Relaxed point defects in Zn2SiO4 (Pbca)

Each is one defect in a periodic cell, named by the atoms that it adds and removes. Nearby atoms may have rearranged, and its site needn't be the most stable one. Unless it was free, the lattice is the bulk crystal's, which may come from another functional.

B in place of one Si atom (BO64Si15Zn32, charge -1), loosely relaxed in r2SCAN:
112
Lattice="-6.1082 0 -9.6774 -6.1082 0 9.6774 -6.1082 10.9045 0" pbc="T T T"
Si -11.377 9.534 -8.541
Zn -9.474 7.194 -7.883
O -11.176 8.195 -7.594
O -11.633 10.758 -7.479
O -9.752 5.312 -7.444
O -7.151 2.759 -6.954
Zn -8.818 1.744 -6.658
Si -6.938 4.094 -5.995
Zn -10.08 4.783 -5.597
Zn -11.272 10.22 -5.644
O -13.124 9.827 -5.081
O -5.633 3.897 -5.048
O -8.235 4.368 -5.046
O -9.633 9.422 -5.022
O -8.707 1.47 -4.68
O -5.196 1.069 -4.625
O -10.045 6.531 -4.579
O -12.684 6.911 -4.647
Zn -7.051 0.694 -4.07
Zn -8.115 6.156 -4.017
Si -10.001 1.322 -3.694
Si -3.906 1.367 -3.676
Si -11.376 6.793 -3.673
Zn -11.868 3.693 -3.059
Zn -5.751 3.805 -3.058
Zn -9.532 9.164 -3.049
O -11.209 8.156 -2.751
O -9.762 0.077 -2.655
O -10.187 2.667 -2.748
O -4.1 2.712 -2.745
O -5.513 5.66 -2.708
O -3.661 0.146 -2.61
O -11.607 5.571 -2.605
O -6.69 0.16 -2.235
O -8.597 5.588 -2.21
O -7.123 2.732 -2.092
O -14.253 8.155 -2.095
O -8.181 8.173 -2.065
Zn -6.429 9.077 -1.879
Zn -8.819 3.703 -1.78
Zn -12.593 9.174 -1.805
Si -6.943 1.379 -1.17
Si -14.422 6.807 -1.154
Si -8.338 6.811 -1.153
Zn -5.155 6.227 -0.923
Zn -10.108 0.651 -0.829
Zn -4.002 0.695 -0.773
Zn -11.274 6.132 -0.778
O -8.26 1.087 -0.253
O -2.139 1.064 -0.233
O -11.749 1.462 -0.206
O -5.655 1.493 -0.173
O -13.114 6.553 -0.215
O -7.015 6.551 -0.242
O -15.717 6.929 -0.17
O -9.63 6.928 -0.16
O -6.552 9.403 0.139
O -8.685 3.989 0.198
O -2.568 3.976 0.186
O -11.298 4.371 0.244
O -5.167 4.417 0.182
O -12.684 9.431 0.176
O -16.168 9.816 0.22
O -10.08 9.823 0.224
Zn -7.008 4.796 0.748
Zn -8.207 10.181 0.746
Zn -13.15 4.799 0.815
Zn -14.328 10.237 0.782
Si -3.887 4.116 1.139
Si -9.989 4.093 1.178
Si -11.385 9.543 1.158
Zn -11.883 1.745 1.764
Zn -5.773 1.759 1.803
Zn -9.514 7.18 1.804
O -10.188 2.714 2.055
O -4.087 2.75 2.053
O -11.188 8.2 2.094
O -11.632 10.769 2.218
O -9.764 5.302 2.259
O -12.804 5.339 2.646
O -6.697 5.315 2.601
O -14.68 10.76 2.621
O -8.551 10.764 2.58
O -8.124 8.192 2.744
O -7.147 2.749 2.783
O -14.211 8.175 2.791
Zn -8.831 1.752 3.066
Zn -6.441 7.191 3.061
Zn -12.479 7.212 3.224
Si -6.963 4.122 3.692
Si -14.433 9.537 3.686
Si -8.319 9.553 3.658
Zn -11.29 10.191 4.048
Zn -10.164 4.898 4.136
O -8.265 4.425 4.617
O -9.623 9.434 4.622
O -13.136 9.831 4.624
O -5.645 3.984 4.654
O -5.204 1.074 5.049
O -8.707 1.491 5.03
O -12.563 6.919 5.13
O -10.189 6.576 5.173
Zn -7.056 0.694 5.624
Zn -8.319 6.228 5.635
B -11.391 6.773 6.024
Zn -9.616 9.038 6.575
O -11.208 8.005 6.911
O -6.706 0.096 7.443
O -8.518 5.576 7.47
O -7.141 2.671 7.566
Zn -8.814 3.706 7.886
Si -6.945 1.323 8.5

B in place of one Si atom (BO64Si15Zn32, charge +1), loosely relaxed in r2SCAN:
112
Lattice="-6.1082 0 -9.6774 -6.1082 0 9.6774 -6.1082 10.9045 0" pbc="T T T"
Si -11.405 9.551 -8.483
Zn -9.489 7.195 -7.832
O -11.19 8.189 -7.578
O -9.774 5.307 -7.451
O -11.624 10.776 -7.415
O -7.157 2.729 -6.907
Zn -8.847 1.736 -6.624
Si -6.975 4.107 -6.032
Zn -10.114 4.782 -5.611
Zn -11.287 10.219 -5.596
O -8.249 4.418 -5.078
O -13.133 9.773 -5.057
O -5.674 3.993 -5.027
O -9.638 9.445 -4.999
O -12.696 6.893 -4.661
O -8.694 1.491 -4.647
O -10.057 6.557 -4.618
O -5.25 1.116 -4.521
Zn -8.166 6.213 -4.102
Zn -7.135 0.548 -4.016
Si -3.864 1.322 -3.662
Si -10.01 1.369 -3.683
Si -11.383 6.8 -3.694
Zn -5.901 3.138 -3.364
Zn -11.911 3.705 -3.068
Zn -9.525 9.146 -3.04
O -10.217 2.723 -2.771
O -4.085 2.699 -2.767
O -11.196 8.148 -2.761
O -3.632 0.123 -2.586
O -9.748 0.162 -2.607
O -11.592 5.572 -2.635
O -8.432 5.569 -2.28
O -6.722 0.094 -2.184
O -7.188 2.645 -2.084
O -14.219 8.146 -2.1
O -8.133 8.143 -2.116
Zn -8.844 3.722 -1.826
Zn -12.533 9.121 -1.741
Zn -6.602 9.268 -1.691
Si -14.414 6.806 -1.162
Si -8.28 6.786 -1.196
Si -6.986 1.311 -1.12
Zn -10.143 0.689 -0.774
Zn -4.018 0.702 -0.763
Zn -11.239 6.122 -0.813
Zn -5.123 6.277 -0.68
O -13.088 6.508 -0.271
O -6.981 6.519 -0.251
O -8.287 1.05 -0.189
O -2.17 1.106 -0.199
O -11.779 1.503 -0.16
O -5.678 1.479 -0.163
O -9.581 6.892 -0.222
O -15.661 6.985 -0.128
O -8.674 3.932 0.145
O -5.15 4.43 0.146
O -2.573 3.977 0.184
O -11.27 4.343 0.179
O -12.702 9.396 0.212
O -16.233 9.83 0.231
O -10.099 9.825 0.214
O -6.631 9.427 0.26
Zn -13.116 4.739 0.728
Zn -7.02 4.718 0.744
Zn -14.372 10.17 0.782
Zn -8.272 10.25 0.82
Si -9.974 4.07 1.122
Si -3.884 4.102 1.141
Si -11.386 9.53 1.169
Zn -9.48 7.165 1.749
Zn -11.877 1.749 1.802
Zn -5.763 1.705 1.818
O -4.097 2.739 2.045
O -10.187 2.745 2.094
O -11.156 8.166 2.063
O -9.731 5.29 2.183
O -11.622 10.731 2.254
O -12.791 5.291 2.566
O -6.697 5.284 2.579
O -14.669 10.718 2.62
O -7.144 2.721 2.749
O -8.605 10.743 2.66
O -14.226 8.144 2.841
O -8.139 8.162 2.759
Zn -8.806 1.7 3.013
Zn -12.519 7.164 3.006
Zn -6.455 7.162 3.045
Si -6.945 4.08 3.662
Si -14.428 9.527 3.715
Si -8.34 9.5 3.691
Zn -10.086 4.663 3.981
Zn -11.272 10.174 4.089
O -5.647 3.957 4.643
O -8.251 4.359 4.6
O -9.625 9.358 4.69
O -13.129 9.801 4.656
O -8.712 1.447 5
O -10.159 6.42 5.001
O -12.518 6.865 4.991
O -5.192 1.064 5.051
Zn -7.042 0.687 5.612
Zn -8.272 6.123 5.615
B -11.316 6.739 5.604
Zn -9.444 9.193 6.659
O -11.283 6.956 7.049
O -11.224 8.428 7.071
O -6.726 0.205 7.466
O -8.638 5.601 7.454
O -7.171 2.756 7.619
Zn -8.868 3.726 7.905
Si -6.977 1.41 8.545

B in place of one Si atom (BO64Si15Zn32, charge +3), loosely relaxed in r2SCAN:
112
Lattice="-6.1082 0 -9.6774 -6.1082 0 9.6774 -6.1082 10.9045 0" pbc="T T T"
Si -11.406 9.541 -8.478
Zn -9.49 7.176 -7.806
O -11.193 8.171 -7.592
O -9.772 5.293 -7.449
O -11.61 10.766 -7.41
O -7.156 2.726 -6.91
Zn -8.846 1.731 -6.621
Si -6.969 4.102 -6.035
Zn -10.113 4.757 -5.61
Zn -11.289 10.211 -5.584
O -8.25 4.422 -5.087
O -13.138 9.78 -5.055
O -5.674 3.999 -5.024
O -9.638 9.427 -5.001
O -12.697 6.899 -4.669
O -8.696 1.495 -4.643
O -10.058 6.535 -4.61
O -5.237 1.11 -4.529
Zn -8.171 6.2 -4.104
Zn -7.117 0.573 -4.028
Si -3.856 1.318 -3.662
Si -10.011 1.383 -3.682
Si -11.39 6.806 -3.696
Zn -5.888 3.153 -3.353
Zn -11.91 3.712 -3.064
Zn -9.529 9.145 -3.04
O -10.22 2.728 -2.764
O -4.08 2.689 -2.762
O -11.197 8.148 -2.761
O -3.614 0.12 -2.587
O -9.776 0.164 -2.601
O -11.608 5.579 -2.634
O -8.426 5.574 -2.282
O -6.725 0.095 -2.195
O -7.188 2.648 -2.087
O -14.227 8.149 -2.105
O -8.117 8.148 -2.118
Zn -8.84 3.726 -1.829
Zn -12.529 9.131 -1.748
Zn -6.636 9.304 -1.686
Si -14.429 6.809 -1.165
Si -8.279 6.788 -1.197
Si -6.978 1.315 -1.132
Zn -10.128 0.708 -0.757
Zn -4.016 0.704 -0.77
Zn -11.246 6.131 -0.813
Zn -5.131 6.282 -0.615
O -13.099 6.5 -0.281
O -8.283 1.039 -0.198
O -2.165 1.104 -0.202
O -11.771 1.504 -0.154
O -5.675 1.478 -0.167
O -6.985 6.509 -0.249
O -9.586 6.898 -0.231
O -15.668 7.005 -0.122
O -8.68 3.926 0.143
O -2.573 3.966 0.185
O -11.278 4.352 0.185
O -5.152 4.421 0.154
O -12.704 9.387 0.205
O -16.228 9.835 0.235
O -10.096 9.827 0.214
O -6.629 9.429 0.259
Zn -13.121 4.727 0.728
Zn -7.022 4.69 0.746
Zn -14.364 10.165 0.787
Zn -8.274 10.251 0.826
Si -9.977 4.066 1.125
Si -3.885 4.084 1.146
Si -11.387 9.523 1.164
Zn -9.474 7.164 1.742
Zn -11.877 1.737 1.818
Zn -5.767 1.698 1.816
O -10.19 2.744 2.097
O -4.1 2.727 2.054
O -11.154 8.162 2.059
O -9.731 5.291 2.182
O -11.633 10.724 2.247
O -12.79 5.29 2.563
O -6.687 5.275 2.576
O -14.667 10.71 2.62
O -7.149 2.718 2.74
O -8.612 10.741 2.661
O -14.223 8.137 2.844
O -8.143 8.161 2.756
Zn -8.81 1.696 3.013
Zn -12.52 7.16 2.98
Zn -6.467 7.155 3.034
Si -6.946 4.072 3.657
Si -14.428 9.52 3.718
Si -8.343 9.497 3.691
Zn -10.085 4.648 3.976
Zn -11.268 10.18 4.077
O -5.649 3.945 4.643
O -8.252 4.361 4.594
O -9.63 9.354 4.695
O -13.124 9.805 4.657
O -8.704 1.443 4.996
O -10.151 6.42 5.013
O -12.518 6.865 4.985
O -5.194 1.062 5.053
Zn -7.041 0.697 5.606
Zn -8.258 6.113 5.616
B -11.312 6.754 5.573
Zn -9.401 9.225 6.647
O -11.304 7.032 7.033
O -11.208 8.448 7.117
O -6.708 0.225 7.462
O -8.676 5.611 7.452
O -7.169 2.77 7.625
Zn -8.877 3.73 7.902
Si -6.97 1.428 8.55

B in place of one Si atom (BO64Si15Zn32, atomic moments summing to 0.9 μB), loosely relaxed in r2SCAN:
112
Lattice="-6.1082 0 -9.6774 -6.1082 0 9.6774 -6.1082 10.9045 0" pbc="T T T"
Si -11.386 9.541 -8.536
Zn -9.485 7.202 -7.867
O -11.181 8.197 -7.597
O -9.756 5.316 -7.452
O -11.644 10.763 -7.472
O -7.153 2.755 -6.941
Zn -8.823 1.734 -6.657
Si -6.953 4.095 -5.997
Zn -10.099 4.78 -5.614
Zn -11.287 10.215 -5.638
O -8.248 4.382 -5.053
O -13.142 9.815 -5.069
O -5.651 3.925 -5.03
O -9.64 9.434 -5.016
O -8.705 1.466 -4.677
O -12.678 6.919 -4.655
O -5.199 1.077 -4.621
O -10.052 6.545 -4.605
Zn -7.052 0.684 -4.068
Zn -8.156 6.181 -4.067
Si -10.001 1.329 -3.693
Si -3.902 1.373 -3.681
Si -11.367 6.807 -3.679
Zn -11.866 3.693 -3.06
Zn -5.773 3.737 -3.067
Zn -9.535 9.187 -3.044
O -10.188 2.674 -2.75
O -4.093 2.733 -2.762
O -5.43 5.649 -2.739
O -11.202 8.161 -2.749
O -9.765 0.089 -2.646
O -3.656 0.164 -2.604
O -11.601 5.578 -2.62
O -6.695 0.163 -2.23
O -8.544 5.577 -2.246
O -7.126 2.738 -2.08
O -14.245 8.146 -2.111
O -8.167 8.163 -2.105
Zn -8.829 3.705 -1.782
Zn -6.451 9.111 -1.848
Zn -12.586 9.18 -1.805
Si -6.945 1.377 -1.161
Si -8.315 6.805 -1.19
Si -14.406 6.815 -1.149
Zn -5.116 6.241 -0.894
Zn -10.113 0.666 -0.817
Zn -4.003 0.697 -0.764
Zn -11.26 6.133 -0.79
O -6.973 6.536 -0.303
O -8.264 1.095 -0.247
O -2.14 1.071 -0.224
O -11.751 1.475 -0.195
O -5.655 1.498 -0.17
O -13.097 6.552 -0.221
O -15.698 6.949 -0.164
O -9.596 6.912 -0.187
O -8.684 4 0.195
O -2.557 3.978 0.192
O -11.291 4.379 0.238
O -5.151 4.427 0.159
O -12.692 9.428 0.175
O -6.57 9.402 0.155
O -16.184 9.821 0.214
O -10.084 9.818 0.222
Zn -7 4.786 0.734
Zn -13.14 4.8 0.811
Zn -14.337 10.235 0.774
Zn -8.218 10.196 0.766
Si -3.882 4.115 1.136
Si -9.987 4.105 1.175
Si -11.392 9.542 1.156
Zn -11.878 1.752 1.774
Zn -5.77 1.75 1.808
Zn -9.511 7.199 1.766
O -10.189 2.741 2.079
O -4.089 2.753 2.051
O -11.192 8.192 2.086
O -11.636 10.762 2.223
O -9.77 5.322 2.258
O -12.799 5.337 2.648
O -6.698 5.312 2.586
O -8.587 10.743 2.607
O -14.684 10.751 2.614
O -7.153 2.747 2.774
O -14.22 8.17 2.81
O -8.133 8.171 2.755
Zn -6.441 7.188 3.047
Zn -8.829 1.734 3.053
Zn -12.507 7.212 3.182
Si -6.96 4.116 3.674
Si -14.439 9.542 3.694
Si -8.336 9.527 3.675
Zn -10.143 4.781 4.089
Zn -11.288 10.194 4.052
O -8.266 4.436 4.606
O -9.648 9.351 4.636
O -13.139 9.832 4.63
O -5.656 3.987 4.652
O -5.2 1.07 5.047
O -8.705 1.499 5.023
O -12.565 6.942 5.125
O -10.2 6.466 5.296
Zn -7.054 0.7 5.625
Zn -8.225 6.161 5.672
B -11.445 6.84 6.041
Zn -9.607 9.076 6.619
O -11.226 8.019 6.932
O -6.702 0.111 7.449
O -8.538 5.575 7.483
O -7.139 2.68 7.57
Zn -8.807 3.691 7.91
Si -6.945 1.334 8.51

B in place of one Si atom (BO64Si15Zn32, charge +2, atomic moments summing to 0.9 μB), loosely relaxed in r2SCAN:
112
Lattice="-6.1082 0 -9.6774 -6.1082 0 9.6774 -6.1082 10.9045 0" pbc="T T T"
Si -11.405 9.551 -8.474
Zn -9.495 7.187 -7.808
O -11.193 8.184 -7.58
O -9.769 5.3 -7.453
O -11.617 10.775 -7.407
O -7.152 2.727 -6.905
Zn -8.844 1.736 -6.617
Si -6.969 4.107 -6.035
Zn -10.115 4.767 -5.616
Zn -11.292 10.213 -5.585
O -8.247 4.417 -5.084
O -5.669 4.008 -5.027
O -9.638 9.437 -4.998
O -13.142 9.772 -5.049
O -12.693 6.901 -4.664
O -8.696 1.488 -4.639
O -10.057 6.545 -4.614
O -5.245 1.117 -4.523
Zn -8.175 6.196 -4.11
Zn -7.125 0.558 -4.021
Si -3.857 1.318 -3.663
Si -10.014 1.375 -3.682
Si -11.384 6.8 -3.694
Zn -5.892 3.125 -3.375
Zn -11.906 3.706 -3.066
Zn -9.53 9.144 -3.04
O -10.218 2.719 -2.761
O -4.078 2.693 -2.768
O -11.195 8.145 -2.759
O -3.615 0.12 -2.588
O -9.778 0.156 -2.602
O -11.608 5.574 -2.635
O -8.415 5.567 -2.286
O -6.728 0.084 -2.19
O -7.188 2.638 -2.096
O -14.231 8.149 -2.102
O -8.113 8.14 -2.126
Zn -8.836 3.72 -1.827
Zn -12.525 9.119 -1.736
Zn -6.647 9.304 -1.666
Si -14.429 6.809 -1.158
Si -8.278 6.781 -1.2
Si -6.981 1.308 -1.13
Zn -10.131 0.707 -0.758
Zn -4.018 0.703 -0.769
Zn -11.243 6.12 -0.813
Zn -5.126 6.267 -0.604
O -13.1 6.501 -0.282
O -6.98 6.516 -0.253
O -8.284 1.044 -0.196
O -2.167 1.103 -0.203
O -11.776 1.502 -0.156
O -5.678 1.476 -0.169
O -9.58 6.893 -0.234
O -15.672 7.008 -0.122
O -8.678 3.935 0.141
O -2.575 3.973 0.181
O -11.275 4.345 0.179
O -5.153 4.415 0.155
O -12.707 9.385 0.211
O -16.234 9.836 0.233
O -10.098 9.822 0.205
O -6.632 9.43 0.269
Zn -13.118 4.727 0.724
Zn -7.024 4.699 0.752
Zn -14.368 10.17 0.786
Zn -8.28 10.257 0.828
Si -9.977 4.07 1.121
Si -3.882 4.09 1.146
Si -11.385 9.528 1.161
Zn -9.475 7.165 1.739
Zn -11.874 1.747 1.809
Zn -5.763 1.705 1.813
O -10.185 2.743 2.089
O -4.094 2.731 2.053
O -11.152 8.167 2.06
O -9.732 5.292 2.181
O -11.629 10.729 2.243
O -12.791 5.291 2.561
O -6.692 5.279 2.58
O -14.661 10.712 2.622
O -7.145 2.718 2.747
O -8.613 10.743 2.666
O -14.224 8.139 2.85
O -8.143 8.163 2.757
Zn -8.808 1.698 3.009
Zn -12.524 7.161 2.967
Zn -6.464 7.159 3.04
Si -6.943 4.074 3.662
Si -14.427 9.524 3.721
Si -8.344 9.498 3.692
Zn -10.076 4.654 3.977
Zn -11.27 10.185 4.07
O -5.646 3.95 4.645
O -8.247 4.361 4.604
O -9.634 9.353 4.695
O -13.123 9.798 4.663
O -8.708 1.442 4.995
O -10.142 6.434 5.008
O -12.517 6.862 4.98
O -5.194 1.065 5.05
Zn -7.041 0.695 5.604
Zn -8.246 6.111 5.622
B -11.309 6.755 5.559
Zn -9.391 9.226 6.64
O -11.313 7.029 7.024
O -11.209 8.435 7.13
O -6.711 0.218 7.461
O -8.695 5.617 7.454
O -7.171 2.761 7.619
Zn -8.874 3.728 7.902
Si -6.974 1.422 8.55
